Relaxed structures from a DFT study of AlFI adsorbed on Al/Co-terminated CoAl(110)

They can include metastable forms and reference structures, such as a clean host or a free molecule. Learned potentials proposed many of the starting structures, and made any amorphous part.

A slab (Al33Co32FI), relaxed in rev-vdW-DF2 with the first 32 atoms held:
67
Lattice="9.8332 0 0 -3.2777 9.2708 0 0 0 22.5" pbc="T T F"
Al 0 0 6
Co 2.458 0 6
Al 4.917 0 6
Co 7.375 0 6
Co -0.819 2.318 6
Al 1.639 2.318 6
Co 4.097 2.318 6
Al 6.555 2.318 6
Al -1.639 4.635 6
Co 0.819 4.635 6
Al 3.278 4.635 6
Co 5.736 4.635 6
Co -2.458 6.953 6
Al 0 6.953 6
Co 2.458 6.953 6
Al 4.917 6.953 6
Co 0.819 1.159 8.007
Al 3.278 1.159 8.007
Co 5.736 1.159 8.007
Al 8.194 1.159 8.007
Al 0 3.477 8.007
Co 2.458 3.477 8.007
Al 4.917 3.477 8.007
Co 7.375 3.477 8.007
Co -0.819 5.794 8.007
Al 1.639 5.794 8.007
Co 4.097 5.794 8.007
Al 6.555 5.794 8.007
Al -1.639 8.112 8.007
Co 0.819 8.112 8.007
Al 3.278 8.112 8.007
Co 5.736 8.112 8.007
Al 4.916 0.004 9.997
Co 7.373 0.001 9.992
Al 1.639 2.316 10.022
Co 4.09 2.32 10.001
Al 6.547 2.324 10.015
Co 9.012 2.319 9.992
Co 0.822 4.628 9.998
Al 3.276 4.636 10.02
Co 5.731 4.641 10.001
Al 8.191 4.635 9.997
Al 0.007 6.948 10.023
Co -2.45 6.962 10.021
Co 2.466 6.953 9.998
Al 4.919 6.954 10.023
Al -3.276 9.269 10.015
Co -0.826 9.26 10.021
Co 5.707 1.148 11.925
Co 2.456 3.48 11.947
Co 7.375 3.508 11.925
Co -0.822 5.739 11.917
Co 4.093 5.796 11.947
Co 0.87 8.133 11.917
Co 0.792 1.13 11.957
Co 5.755 8.148 11.958
Al 8.147 1.192 12.086
Al 4.92 3.474 12.14
Al 1.63 5.801 12.134
Al 3.246 1.159 12.155
Al 0.004 3.436 12.168
Al 6.545 5.824 12.155
Al 3.318 8.122 12.168
Al -1.544 8.044 12.289
Al -3.241 9.247 13.969
F -1.799 8.224 14.264
I 8.801 0.751 16.089

A slab (Al33Co32FI), relaxed in rev-vdW-DF2 with the first 32 atoms held:
67
Lattice="9.8332 0 0 -3.2777 9.2708 0 0 0 22.5" pbc="T T F"
Al 0 0 6
Co 2.458 0 6
Al 4.917 0 6
Co 7.375 0 6
Co -0.819 2.318 6
Al 1.639 2.318 6
Co 4.097 2.318 6
Al 6.555 2.318 6
Al -1.639 4.635 6
Co 0.819 4.635 6
Al 3.278 4.635 6
Co 5.736 4.635 6
Co -2.458 6.953 6
Al 0 6.953 6
Co 2.458 6.953 6
Al 4.917 6.953 6
Co 0.819 1.159 8.007
Al 3.278 1.159 8.007
Co 5.736 1.159 8.007
Al 8.194 1.159 8.007
Al 0 3.477 8.007
Co 2.458 3.477 8.007
Al 4.917 3.477 8.007
Co 7.375 3.477 8.007
Co -0.819 5.794 8.007
Al 1.639 5.794 8.007
Co 4.097 5.794 8.007
Al 6.555 5.794 8.007
Al -1.639 8.112 8.007
Co 0.819 8.112 8.007
Al 3.278 8.112 8.007
Co 5.736 8.112 8.007
Co 2.462 0.005 9.996
Al 4.92 0.003 10.036
Co -0.817 2.324 10.005
Al 1.637 2.316 10.014
Co 4.095 2.313 9.995
Al 6.566 2.31 10.021
Co 0.817 4.631 9.999
Al 3.267 4.643 10.014
Co 5.74 4.638 9.996
Al 8.193 4.631 10.036
Co 7.371 6.947 9.996
Al -0.009 6.96 10.009
Co 2.462 6.956 9.999
Al 4.917 6.955 10.015
Al -3.268 9.263 10.019
Co 4.091 9.266 10.005
Co 0.847 1.171 11.944
Co -0.836 5.814 11.939
Co 0.795 8.121 11.938
Co 5.733 8.08 11.945
Co 5.79 1.163 12.004
Co 7.387 3.422 12.003
Co 2.463 3.489 11.981
Al 4.905 3.484 11.978
Co 4.087 5.786 11.982
Al 8.272 1.103 12.074
Al 3.292 1.178 12.141
Al 1.592 5.827 12.057
Al 6.541 5.773 12.143
Al -1.651 8.121 12.136
Al 0.018 3.489 12.157
Al 3.272 8.089 12.158
Al 3.296 4.622 13.869
I 6.414 2.419 14.213
F 3.239 4.643 15.53

A slab (Al33Co32FI), relaxed in rev-vdW-DF2 with the first 32 atoms held:
67
Lattice="9.8332 0 0 -3.2777 9.2708 0 0 0 22.5" pbc="T T F"
Al 0 0 6
Co 2.458 0 6
Al 4.917 0 6
Co 7.375 0 6
Co -0.819 2.318 6
Al 1.639 2.318 6
Co 4.097 2.318 6
Al 6.555 2.318 6
Al -1.639 4.635 6
Co 0.819 4.635 6
Al 3.278 4.635 6
Co 5.736 4.635 6
Co -2.458 6.953 6
Al 0 6.953 6
Co 2.458 6.953 6
Al 4.917 6.953 6
Co 0.819 1.159 8.007
Al 3.278 1.159 8.007
Co 5.736 1.159 8.007
Al 8.194 1.159 8.007
Al 0 3.477 8.007
Co 2.458 3.477 8.007
Al 4.917 3.477 8.007
Co 7.375 3.477 8.007
Co -0.819 5.794 8.007
Al 1.639 5.794 8.007
Co 4.097 5.794 8.007
Al 6.555 5.794 8.007
Al -1.639 8.112 8.007
Co 0.819 8.112 8.007
Al 3.278 8.112 8.007
Co 5.736 8.112 8.007
Co 2.462 0.003 9.995
Al 9.822 0.008 10.014
Co -0.816 2.321 9.999
Al 1.64 2.32 10.015
Co 4.093 2.312 9.996
Al 6.546 2.325 10.01
Al -1.635 4.639 10.035
Co 0.814 4.631 10.005
Al 3.287 4.629 10.019
Co 5.74 4.641 9.995
Al 0.01 6.946 10.022
Co 7.373 6.948 9.995
Co 2.46 6.96 10.005
Al 4.915 6.952 10.015
Al 1.637 9.267 10.036
Co 4.095 9.267 9.999
Co 5.719 1.177 11.94
Co 2.458 3.446 11.944
Co 7.352 3.487 11.939
Co 4.126 5.805 11.944
Co 0.809 1.15 11.981
Co -0.764 5.798 12.005
Al -1.65 8.12 11.976
Co 0.834 8.058 12.004
Co 5.741 8.125 11.981
Al 3.263 1.139 12.142
Al 8.147 1.192 12.058
Al 4.906 3.485 12.136
Al 1.717 5.739 12.074
Al 6.57 5.816 12.142
Al -0.004 3.454 12.158
Al 3.297 8.123 12.158
Al -3.26 9.258 13.869
I -0.146 7.057 14.209
F 9.811 0.015 15.529

A slab (Al33Co32FI), relaxed in rev-vdW-DF2 with the first 32 atoms held:
67
Lattice="9.8332 0 0 -3.2777 9.2708 0 0 0 22.5" pbc="T T F"
Al 0 0 6
Co 2.458 0 6
Al 4.917 0 6
Co 7.375 0 6
Co -0.819 2.318 6
Al 1.639 2.318 6
Co 4.097 2.318 6
Al 6.555 2.318 6
Al -1.639 4.635 6
Co 0.819 4.635 6
Al 3.278 4.635 6
Co 5.736 4.635 6
Co -2.458 6.953 6
Al 0 6.953 6
Co 2.458 6.953 6
Al 4.917 6.953 6
Co 0.819 1.159 8.007
Al 3.278 1.159 8.007
Co 5.736 1.159 8.007
Al 8.194 1.159 8.007
Al 0 3.477 8.007
Co 2.458 3.477 8.007
Al 4.917 3.477 8.007
Co 7.375 3.477 8.007
Co -0.819 5.794 8.007
Al 1.639 5.794 8.007
Co 4.097 5.794 8.007
Al 6.555 5.794 8.007
Al -1.639 8.112 8.007
Co 0.819 8.112 8.007
Al 3.278 8.112 8.007
Co 5.736 8.112 8.007
Co 2.452 0.003 9.993
Co 7.376 -0.001 9.999
Co -0.814 2.313 9.993
Al 1.638 2.317 10.036
Co 4.085 2.323 10.009
Al 6.559 2.316 10.011
Co 0.829 4.626 10.009
Al 3.27 4.624 10.042
Co 5.728 4.646 9.996
Al 8.191 4.635 10.012
Co 2.47 6.949 9.995
Co -2.459 6.954 9.999
Al -0.003 6.956 10.011
Al 4.926 6.966 10.01
Al 1.64 9.268 10.012
Al 6.553 9.268 10.022
Co 0.809 1.144 11.944
Co 5.739 1.154 11.932
Co 7.383 3.47 11.931
Co -0.824 5.794 11.931
Co 0.811 8.116 11.931
Co 4.108 5.809 11.963
Co 5.736 8.11 11.95
Al 3.297 1.135 12.101
Al 8.185 1.154 12.144
Al -0.028 3.486 12.101
Co 2.444 3.453 12.054
Al 4.954 3.477 12.084
Al 1.628 5.827 12.08
Al 6.554 5.778 12.143
Al -1.64 8.102 12.144
Al 3.264 8.105 12.143
Al 3.881 5.493 14.152
I 2.34 3.335 14.716
F 4.298 6.082 15.651

A slab (Al33Co32FI), relaxed in rev-vdW-DF2 with the first 32 atoms held:
67
Lattice="9.8332 0 0 -3.2777 9.2708 0 0 0 22.5" pbc="T T F"
Al 0 0 6
Co 2.458 0 6
Al 4.917 0 6
Co 7.375 0 6
Co -0.819 2.318 6
Al 1.639 2.318 6
Co 4.097 2.318 6
Al 6.555 2.318 6
Al -1.639 4.635 6
Co 0.819 4.635 6
Al 3.278 4.635 6
Co 5.736 4.635 6
Co -2.458 6.953 6
Al 0 6.953 6
Co 2.458 6.953 6
Al 4.917 6.953 6
Co 0.819 1.159 8.007
Al 3.278 1.159 8.007
Co 5.736 1.159 8.007
Al 8.194 1.159 8.007
Al 0 3.477 8.007
Co 2.458 3.477 8.007
Al 4.917 3.477 8.007
Co 7.375 3.477 8.007
Co -0.819 5.794 8.007
Al 1.639 5.794 8.007
Co 4.097 5.794 8.007
Al 6.555 5.794 8.007
Al -1.639 8.112 8.007
Co 0.819 8.112 8.007
Al 3.278 8.112 8.007
Co 5.736 8.112 8.007
Co 2.464 0.004 10.005
Al 9.823 0.007 10.019
Co -0.816 2.324 9.996
Al 1.638 2.316 10.015
Co 4.094 2.314 9.999
Al 6.565 2.311 10.01
Al -1.637 4.64 10.036
Co 0.815 4.632 9.995
Al 3.288 4.628 10.013
Co 5.738 4.639 9.999
Co 7.373 6.947 10.005
Al -0.011 6.961 10.021
Co 2.46 6.958 9.995
Al 4.918 6.954 10.015
Al 1.635 9.268 10.035
Co 4.093 9.265 9.996
Co 5.758 1.148 11.94
Co 0.82 1.189 11.944
Co 7.392 3.459 11.94
Co 5.708 8.101 11.944
Co 2.47 3.486 11.981
Co -0.834 5.847 12.004
Al 1.65 5.787 11.977
Co 4.092 5.78 11.981
Co 0.765 8.108 12.004
Al 8.205 1.151 12.136
Al 4.964 3.443 12.057
Al 0.016 3.497 12.143
Al 3.264 8.091 12.143
Al -1.717 8.167 12.075
Al 3.282 1.181 12.158
Al 6.536 5.783 12.158
Al 3.26 4.647 13.869
I 0.141 6.853 14.21
F 3.3 4.62 15.53

A slab (Al33Co32FI), relaxed in rev-vdW-DF2 with the first 32 atoms held:
67
Lattice="9.8332 0 0 -3.2777 9.2708 0 0 0 22.5" pbc="T T F"
Al 0 0 6
Co 2.458 0 6
Al 4.917 0 6
Co 7.375 0 6
Co -0.819 2.318 6
Al 1.639 2.318 6
Co 4.097 2.318 6
Al 6.555 2.318 6
Al -1.639 4.635 6
Co 0.819 4.635 6
Al 3.278 4.635 6
Co 5.736 4.635 6
Co -2.458 6.953 6
Al 0 6.953 6
Co 2.458 6.953 6
Al 4.917 6.953 6
Co 0.819 1.159 8.007
Al 3.278 1.159 8.007
Co 5.736 1.159 8.007
Al 8.194 1.159 8.007
Al 0 3.477 8.007
Co 2.458 3.477 8.007
Al 4.917 3.477 8.007
Co 7.375 3.477 8.007
Co -0.819 5.794 8.007
Al 1.639 5.794 8.007
Co 4.097 5.794 8.007
Al 6.555 5.794 8.007
Al -1.639 8.112 8.007
Co 0.819 8.112 8.007
Al 3.278 8.112 8.007
Co 5.736 8.112 8.007
Co 7.359 0.006 9.996
Al 9.819 0.006 10.004
Al 1.631 2.325 10.001
Co 4.107 2.305 9.996
Al 6.56 2.325 10.012
Co 9.005 2.324 9.999
Al -1.636 4.64 10.038
Al 3.288 4.625 10.004
Co 5.744 4.63 9.999
Co 0.809 4.651 9.999
Co -2.441 6.948 9.999
Al 4.926 6.948 10.002
Al 0.006 6.962 10.043
Co 2.448 6.955 10.009
Co -0.814 9.262 10.009
Al 1.629 9.257 10.046
Co 0.79 1.179 11.925
Co 2.449 3.478 11.915
Co 4.125 5.774 11.925
Co 5.739 8.104 11.915
Co 5.739 1.163 11.969
Co 7.363 3.46 11.954
Co -0.79 5.838 12.009
Al 3.225 1.2 12.062
Al 0.002 3.482 12.119
Al 1.715 5.748 12.082
Al 6.559 5.799 12.119
Co 0.821 8.115 12.143
Al 3.334 8.076 12.066
Al -1.709 8.169 12.082
Al 8.181 1.135 12.159
Al 4.898 3.457 12.159
Al 5.116 0.283 13.924
I -0.091 6.822 14.282
F 5.066 0.234 15.584

A slab (Al33Co32FI), relaxed in rev-vdW-DF2 with the first 32 atoms held:
67
Lattice="9.8332 0 0 -3.2777 9.2708 0 0 0 22.5" pbc="T T F"
Al 0 0 6
Co 2.458 0 6
Al 4.917 0 6
Co 7.375 0 6
Co -0.819 2.318 6
Al 1.639 2.318 6
Co 4.097 2.318 6
Al 6.555 2.318 6
Al -1.639 4.635 6
Co 0.819 4.635 6
Al 3.278 4.635 6
Co 5.736 4.635 6
Co -2.458 6.953 6
Al 0 6.953 6
Co 2.458 6.953 6
Al 4.917 6.953 6
Co 0.819 1.159 8.007
Al 3.278 1.159 8.007
Co 5.736 1.159 8.007
Al 8.194 1.159 8.007
Al 0 3.477 8.007
Co 2.458 3.477 8.007
Al 4.917 3.477 8.007
Co 7.375 3.477 8.007
Co -0.819 5.794 8.007
Al 1.639 5.794 8.007
Co 4.097 5.794 8.007
Al 6.555 5.794 8.007
Al -1.639 8.112 8.007
Co 0.819 8.112 8.007
Al 3.278 8.112 8.007
Co 5.736 8.112 8.007
Co 2.443 0.006 9.996
Al 4.903 0.006 10.004
Co -0.809 2.305 9.996
Al 1.644 2.324 10.012
Co 4.089 2.323 10
Al 6.547 2.325 10.001
Al -1.629 4.625 10.004
Co 0.827 4.629 10
Al 3.28 4.639 10.039
Co 5.725 4.65 9.999
Al 0.009 6.948 10.001
Co 2.476 6.948 9.999
Al 4.923 6.962 10.043
Co 7.365 6.955 10.009
Co 4.103 9.262 10.009
Al 6.545 9.257 10.046
Co 5.708 1.179 11.925
Co 7.364 3.476 11.915
Co -0.791 5.775 11.925
Co 0.823 8.102 11.914
Co 0.822 1.163 11.968
Co 2.446 3.459 11.954
Co 4.127 5.837 12.009
Al 8.142 1.2 12.064
Al 4.919 3.482 12.119
Al 6.632 5.747 12.083
Al 1.643 5.798 12.119
Al -1.583 8.076 12.064
Co 5.738 8.115 12.144
Al 3.208 8.169 12.083
Al 3.265 1.134 12.159
Al -0.019 3.457 12.158
Al 0.201 0.283 13.925
I 4.824 6.822 14.281
F 0.16 0.224 15.585
